Relaxed structures from a DFT study of HCHO adsorbed on Ru(0001)

They can include metastable forms and reference structures, such as a clean host or a free molecule. Learned potentials proposed many of the starting structures, and made any amorphous part.

A slab (CH2ORu64), relaxed in rev-vdW-DF2 with the first 32 atoms held:
68
Lattice="10.8425 0 0 -5.4212 9.3898 0 0 0 22.5" pbc="T T F"
Ru 0 1.565 6
Ru 2.711 1.565 6
Ru 5.421 1.565 6
Ru 8.132 1.565 6
Ru -1.355 3.912 6
Ru 1.355 3.912 6
Ru 4.066 3.912 6
Ru 6.777 3.912 6
Ru -2.711 6.26 6
Ru 0 6.26 6
Ru 2.711 6.26 6
Ru 5.421 6.26 6
Ru -4.066 8.607 6
Ru -1.355 8.607 6
Ru 1.355 8.607 6
Ru 4.066 8.607 6
Ru 1.355 0.783 8.138
Ru 4.066 0.783 8.138
Ru 6.777 0.783 8.138
Ru 9.487 0.783 8.138
Ru 0 3.13 8.138
Ru 2.711 3.13 8.138
Ru 5.421 3.13 8.138
Ru 8.132 3.13 8.138
Ru -1.355 5.477 8.138
Ru 1.355 5.477 8.138
Ru 4.066 5.477 8.138
Ru 6.777 5.477 8.138
Ru -2.711 7.825 8.138
Ru 0 7.825 8.138
Ru 2.711 7.825 8.138
Ru 5.421 7.825 8.138
Ru 0.007 1.561 10.268
Ru 2.71 1.565 10.275
Ru 5.434 1.564 10.275
Ru 8.137 1.56 10.269
Ru -1.347 3.905 10.274
Ru 1.362 3.903 10.271
Ru 4.071 3.916 10.255
Ru 6.782 3.905 10.274
Ru -2.697 6.255 10.27
Ru -0.001 6.256 10.272
Ru 2.719 6.256 10.254
Ru 5.428 6.257 10.255
Ru -4.057 8.603 10.268
Ru -1.348 8.598 10.273
Ru 1.36 8.604 10.268
Ru 4.073 8.603 10.263
Ru 4.066 0.729 12.316
Ru 1.346 0.767 12.332
Ru 6.791 0.768 12.332
Ru 9.488 0.779 12.335
Ru 0.009 3.125 12.331
Ru 8.129 3.123 12.331
Ru -1.354 5.463 12.337
Ru 1.333 5.489 12.322
Ru 6.808 5.492 12.322
Ru -2.711 7.812 12.331
Ru 0.01 7.813 12.331
Ru 2.713 7.83 12.326
Ru 5.423 7.829 12.326
Ru 2.734 3.106 12.376
Ru 5.401 3.104 12.374
Ru 4.072 5.517 12.383
O 4.074 3.263 14.034
C 4.076 4.644 14.329
H 3.165 4.931 14.88
H 4.988 4.927 14.879

A slab (CH2ORu64), relaxed in rev-vdW-DF2 with the first 32 atoms held:
68
Lattice="10.8425 0 0 -5.4212 9.3898 0 0 0 22.5" pbc="T T F"
Ru 0 1.565 6
Ru 2.711 1.565 6
Ru 5.421 1.565 6
Ru 8.132 1.565 6
Ru -1.355 3.912 6
Ru 1.355 3.912 6
Ru 4.066 3.912 6
Ru 6.777 3.912 6
Ru -2.711 6.26 6
Ru 0 6.26 6
Ru 2.711 6.26 6
Ru 5.421 6.26 6
Ru -4.066 8.607 6
Ru -1.355 8.607 6
Ru 1.355 8.607 6
Ru 4.066 8.607 6
Ru 1.355 0.783 8.138
Ru 4.066 0.783 8.138
Ru 6.777 0.783 8.138
Ru 9.487 0.783 8.138
Ru 0 3.13 8.138
Ru 2.711 3.13 8.138
Ru 5.421 3.13 8.138
Ru 8.132 3.13 8.138
Ru -1.355 5.477 8.138
Ru 1.355 5.477 8.138
Ru 4.066 5.477 8.138
Ru 6.777 5.477 8.138
Ru -2.711 7.825 8.138
Ru 0 7.825 8.138
Ru 2.711 7.825 8.138
Ru 5.421 7.825 8.138
Ru 0.007 1.562 10.265
Ru 2.722 1.563 10.264
Ru 5.423 1.559 10.251
Ru 8.14 1.567 10.272
Ru -1.349 3.907 10.272
Ru 1.361 3.906 10.271
Ru 4.08 3.902 10.283
Ru 6.783 3.903 10.257
Ru -2.698 6.262 10.261
Ru 0.003 6.254 10.27
Ru 2.717 6.256 10.273
Ru 5.426 6.261 10.27
Ru -4.061 8.602 10.265
Ru -1.352 8.605 10.274
Ru 1.36 8.601 10.278
Ru 4.073 8.602 10.27
Ru 6.777 0.738 12.313
Ru 1.359 0.783 12.332
Ru 4.06 0.781 12.327
Ru 9.505 0.77 12.325
Ru -0.001 3.126 12.327
Ru 2.703 3.121 12.329
Ru -1.327 5.491 12.326
Ru 1.348 5.472 12.329
Ru 4.041 5.496 12.324
Ru -2.705 7.837 12.327
Ru -0.007 7.81 12.332
Ru 2.712 7.823 12.329
Ru 5.414 7.848 12.33
Ru 8.138 3.112 12.371
Ru 5.431 3.16 12.413
Ru 6.769 5.505 12.377
O 6.926 3.099 14.125
C 6.233 4.269 14.132
H 6.916 5.239 14.233
H 5.474 4.343 14.927

A slab (CH2ORu64), relaxed in rev-vdW-DF2 with the first 32 atoms held:
68
Lattice="10.8425 0 0 -5.4212 9.3898 0 0 0 22.5" pbc="T T F"
Ru 0 1.565 6
Ru 2.711 1.565 6
Ru 5.421 1.565 6
Ru 8.132 1.565 6
Ru -1.355 3.912 6
Ru 1.355 3.912 6
Ru 4.066 3.912 6
Ru 6.777 3.912 6
Ru -2.711 6.26 6
Ru 0 6.26 6
Ru 2.711 6.26 6
Ru 5.421 6.26 6
Ru -4.066 8.607 6
Ru -1.355 8.607 6
Ru 1.355 8.607 6
Ru 4.066 8.607 6
Ru 1.355 0.783 8.138
Ru 4.066 0.783 8.138
Ru 6.777 0.783 8.138
Ru 9.487 0.783 8.138
Ru 0 3.13 8.138
Ru 2.711 3.13 8.138
Ru 5.421 3.13 8.138
Ru 8.132 3.13 8.138
Ru -1.355 5.477 8.138
Ru 1.355 5.477 8.138
Ru 4.066 5.477 8.138
Ru 6.777 5.477 8.138
Ru -2.711 7.825 8.138
Ru 0 7.825 8.138
Ru 2.711 7.825 8.138
Ru 5.421 7.825 8.138
Ru 8.138 1.556 10.247
Ru 0.005 1.56 10.27
Ru 2.718 1.561 10.272
Ru 5.431 1.56 10.269
Ru -1.354 3.91 10.267
Ru 1.363 3.908 10.274
Ru 4.073 3.908 10.275
Ru 6.788 3.909 10.267
Ru -2.703 6.259 10.263
Ru 0.006 6.258 10.272
Ru 2.717 6.255 10.267
Ru 5.43 6.26 10.273
Ru -4.058 8.604 10.266
Ru -1.348 8.605 10.265
Ru 1.363 8.605 10.271
Ru 4.073 8.604 10.273
Ru 1.359 0.781 12.329
Ru 4.072 0.783 12.329
Ru 0.038 3.149 12.324
Ru 2.714 3.116 12.335
Ru 5.394 3.145 12.324
Ru -1.343 5.494 12.325
Ru 1.355 5.477 12.328
Ru 4.074 5.479 12.327
Ru 6.774 5.494 12.323
Ru -2.709 7.827 12.332
Ru 0.004 7.825 12.331
Ru 2.714 7.781 12.325
Ru 5.425 7.827 12.33
Ru 6.747 0.747 12.382
Ru 9.518 0.749 12.379
Ru 8.135 3.157 12.372
C 8.144 1.487 14.036
H 7.232 0.887 14.396
H 9.081 0.895 14.365
O 8.144 2.776 14.37

A slab (CH2ORu64), relaxed in rev-vdW-DF2 with the first 32 atoms held:
68
Lattice="10.8425 0 0 -5.4212 9.3898 0 0 0 22.5" pbc="T T F"
Ru 0 1.565 6
Ru 2.711 1.565 6
Ru 5.421 1.565 6
Ru 8.132 1.565 6
Ru -1.355 3.912 6
Ru 1.355 3.912 6
Ru 4.066 3.912 6
Ru 6.777 3.912 6
Ru -2.711 6.26 6
Ru 0 6.26 6
Ru 2.711 6.26 6
Ru 5.421 6.26 6
Ru -4.066 8.607 6
Ru -1.355 8.607 6
Ru 1.355 8.607 6
Ru 4.066 8.607 6
Ru 1.355 0.783 8.138
Ru 4.066 0.783 8.138
Ru 6.777 0.783 8.138
Ru 9.487 0.783 8.138
Ru 0 3.13 8.138
Ru 2.711 3.13 8.138
Ru 5.421 3.13 8.138
Ru 8.132 3.13 8.138
Ru -1.355 5.477 8.138
Ru 1.355 5.477 8.138
Ru 4.066 5.477 8.138
Ru 6.777 5.477 8.138
Ru -2.711 7.825 8.138
Ru 0 7.825 8.138
Ru 2.711 7.825 8.138
Ru 5.421 7.825 8.138
Ru 0.009 1.557 10.268
Ru 2.715 1.561 10.262
Ru 5.428 1.561 10.272
Ru 8.138 1.555 10.268
Ru -1.351 3.915 10.278
Ru 1.361 3.91 10.265
Ru 4.074 3.908 10.267
Ru 6.779 3.904 10.27
Ru -2.698 6.261 10.259
Ru 0.006 6.256 10.253
Ru 2.72 6.252 10.275
Ru 5.423 6.252 10.269
Ru -4.057 8.605 10.258
Ru -1.354 8.602 10.273
Ru 1.365 8.6 10.278
Ru 4.072 8.602 10.273
Ru 1.356 0.782 12.324
Ru 4.071 0.806 12.325
Ru 6.779 0.776 12.331
Ru 9.496 0.778 12.328
Ru 0.013 3.124 12.328
Ru 2.71 3.132 12.333
Ru 5.415 3.111 12.331
Ru 8.132 3.08 12.322
Ru 1.35 5.471 12.324
Ru 4.058 5.471 12.334
Ru 0.028 7.848 12.326
Ru 2.731 7.813 12.334
Ru 5.397 7.834 12.323
Ru -1.368 5.419 12.388
Ru 6.788 5.463 12.373
Ru -2.694 7.852 12.38
C -2.644 5.814 14.125
H 7.013 5.594 14.21
O -2.343 7.125 14.248
H -2.231 5.175 14.927

A slab (CH2ORu64), relaxed in rev-vdW-DF2 with the first 32 atoms held:
68
Lattice="10.8425 0 0 -5.4212 9.3898 0 0 0 22.5" pbc="T T F"
Ru 0 1.565 6
Ru 2.711 1.565 6
Ru 5.421 1.565 6
Ru 8.132 1.565 6
Ru -1.355 3.912 6
Ru 1.355 3.912 6
Ru 4.066 3.912 6
Ru 6.777 3.912 6
Ru -2.711 6.26 6
Ru 0 6.26 6
Ru 2.711 6.26 6
Ru 5.421 6.26 6
Ru -4.066 8.607 6
Ru -1.355 8.607 6
Ru 1.355 8.607 6
Ru 4.066 8.607 6
Ru 1.355 0.783 8.138
Ru 4.066 0.783 8.138
Ru 6.777 0.783 8.138
Ru 9.487 0.783 8.138
Ru 0 3.13 8.138
Ru 2.711 3.13 8.138
Ru 5.421 3.13 8.138
Ru 8.132 3.13 8.138
Ru -1.355 5.477 8.138
Ru 1.355 5.477 8.138
Ru 4.066 5.477 8.138
Ru 6.777 5.477 8.138
Ru -2.711 7.825 8.138
Ru 0 7.825 8.138
Ru 2.711 7.825 8.138
Ru 5.421 7.825 8.138
Ru 0.006 1.557 10.27
Ru 2.716 1.564 10.265
Ru 5.428 1.559 10.268
Ru 8.142 1.564 10.265
Ru -1.35 3.912 10.262
Ru 1.362 3.912 10.262
Ru 4.068 3.908 10.271
Ru 6.788 3.906 10.272
Ru -2.707 6.258 10.264
Ru 0.008 6.254 10.275
Ru 2.72 6.257 10.265
Ru 5.429 6.254 10.27
Ru -4.054 8.602 10.277
Ru -1.35 8.6 10.269
Ru 1.363 8.6 10.268
Ru 4.068 8.603 10.275
Ru 1.368 0.758 12.326
Ru 4.069 0.782 12.33
Ru 6.78 0.783 12.329
Ru 9.479 0.757 12.327
Ru 2.746 3.121 12.323
Ru 5.423 3.127 12.332
Ru 8.101 3.118 12.324
Ru 4.079 5.472 12.326
Ru 6.769 5.473 12.327
Ru -2.702 7.82 12.332
Ru 2.707 7.822 12.333
Ru 5.426 7.824 12.332
Ru 0.004 7.864 12.333
Ru 0.004 3.113 12.365
Ru -1.338 5.51 12.376
Ru 1.351 5.507 12.377
C 0 4.718 14.12
O 0.007 3.4 14.365
H -0.93 5.271 14.47
H 0.908 5.285 14.496
